Relaxed point defects in MgSiLi2Te4 (I-42m)

Each is one defect in a periodic cell, named by the atoms that it adds and removes. Nearby atoms may have rearranged, and its site needn't be the most stable one. Unless it was free, the lattice is the bulk crystal's, which may come from another functional.

Li in place of one Mg atom (Li33Mg15Si16Te64, charge -1), relaxed in r2SCAN+rVV10:
128
Lattice="12.3624 12.3624 0 -12.3624 12.3624 0 0 12.3624 12.4932" pbc="T T T"
Si 3.094 9.271 0.002
Mg 0.001 12.36 -0.001
Si -9.277 15.444 0.039
Si -3.091 15.447 0.002
Mg -0.002 18.568 0
Si -3.083 21.64 0.037
Te -1.693 4.513 1.522
Te -4.505 7.861 1.537
Te 1.67 7.859 1.536
Te -7.856 10.668 1.523
Te -1.679 10.687 1.535
Te 4.505 10.696 1.533
Te -10.691 14.033 1.51
Te -4.512 14.03 1.534
Te 1.67 14.036 1.536
Te 7.851 14.06 1.522
Te -7.837 16.891 1.538
Te -1.676 16.867 1.536
Te 4.496 16.863 1.537
Te -4.53 20.202 1.539
Te 1.686 20.214 1.527
Te -1.675 23.057 1.504
Li 0.009 3.079 3.07
Li -3.084 6.186 3.113
Li 3.093 6.183 3.121
Li -6.183 9.282 3.114
Li 0 9.28 3.128
Li 6.18 9.276 3.123
Li -9.275 12.383 3.069
Li -3.087 12.369 3.128
Li 3.091 12.368 3.128
Li 9.281 12.354 3.07
Li -6.182 15.463 3.121
Li -0.001 15.457 3.129
Li 6.182 15.454 3.113
Li -3.092 18.554 3.12
Li 3.087 18.551 3.113
Li -0.015 21.658 3.071
Te -1.415 7.599 4.711
Te -4.756 10.941 4.712
Te 1.425 10.944 4.722
Te -7.591 13.765 4.696
Te -1.41 13.778 4.723
Te 4.768 13.784 4.712
Te -10.958 17.12 4.693
Te -4.751 17.122 4.718
Te 1.427 17.125 4.711
Te 7.601 17.13 4.701
Te -7.6 19.965 4.718
Te -1.395 19.966 4.692
Te 4.773 19.957 4.7
Te -4.759 23.324 4.696
Te 1.423 23.314 4.683
Te -1.412 26.137 4.687
Si -6.178 12.361 6.245
Mg -9.273 15.449 6.218
Mg 9.276 15.442 6.23
Si -6.181 18.539 6.243
Si -0.001 18.543 6.241
Si 6.181 18.539 6.244
Mg -3.089 21.635 6.219
Mg 3.086 21.642 6.227
Si -6.183 24.717 6.245
Si 0.001 24.719 6.223
Si 0.002 30.897 6.242
Mg -3.082 9.276 6.261
Si 0.003 12.357 6.265
Mg 3.084 15.445 6.26
Mg -3.086 15.451 6.268
Mg -9.273 21.633 6.271
Te -1.417 10.947 7.803
Te -4.765 13.764 7.793
Te 1.41 13.777 7.803
Te -7.607 17.12 7.77
Te -1.405 17.131 7.791
Te 4.763 17.131 7.79
Te -10.966 19.956 7.791
Te -4.767 19.967 7.769
Te 1.417 19.965 7.774
Te 7.589 19.956 7.788
Te -7.607 23.324 7.795
Te -1.42 23.306 7.766
Te 4.76 23.305 7.777
Te -4.77 26.144 7.779
Te 1.412 26.141 7.765
Te -1.427 29.485 7.777
Li -6.176 15.462 9.367
Li -0.009 15.455 9.411
Li -9.27 18.547 9.366
Li 9.274 18.549 9.374
Li -3.093 18.553 9.364
Li 3.086 18.553 9.373
Li -6.184 21.637 9.367
Li 0.002 21.642 9.36
Li 6.185 21.647 9.374
Li -9.289 24.713 9.42
Li -3.089 24.729 9.359
Li 3.089 24.732 9.36
Li 9.287 24.746 9.414
Li -6.183 27.815 9.375
Li 0.001 27.818 9.36
Li 0.014 34.005 9.414
Te -4.522 16.896 10.948
Te -7.833 20.196 10.949
Te -1.664 14.04 10.973
Te 1.7 16.878 10.963
Te -1.663 20.219 10.955
Te 4.509 20.226 10.952
Te -10.693 23.049 10.981
Te 7.858 23.037 10.961
Te -4.501 23.054 10.954
Te 1.68 23.052 10.954
Te -7.848 26.416 10.964
Te -1.669 26.397 10.955
Te 4.512 26.395 10.955
Te -4.497 29.224 10.952
Te 1.673 29.231 10.956
Te -1.689 32.573 10.964
Si -3.081 15.447 12.446
Li 0.001 12.371 12.485
Mg -6.182 18.544 12.491
Mg 0.005 18.52 12.491
Mg 6.184 18.545 12.491
Si -9.281 21.635 12.45
Si -3.09 21.63 12.487
Mg -6.208 24.723 12.489
Mg 6.212 24.728 12.49
Si 3.09 27.811 12.488
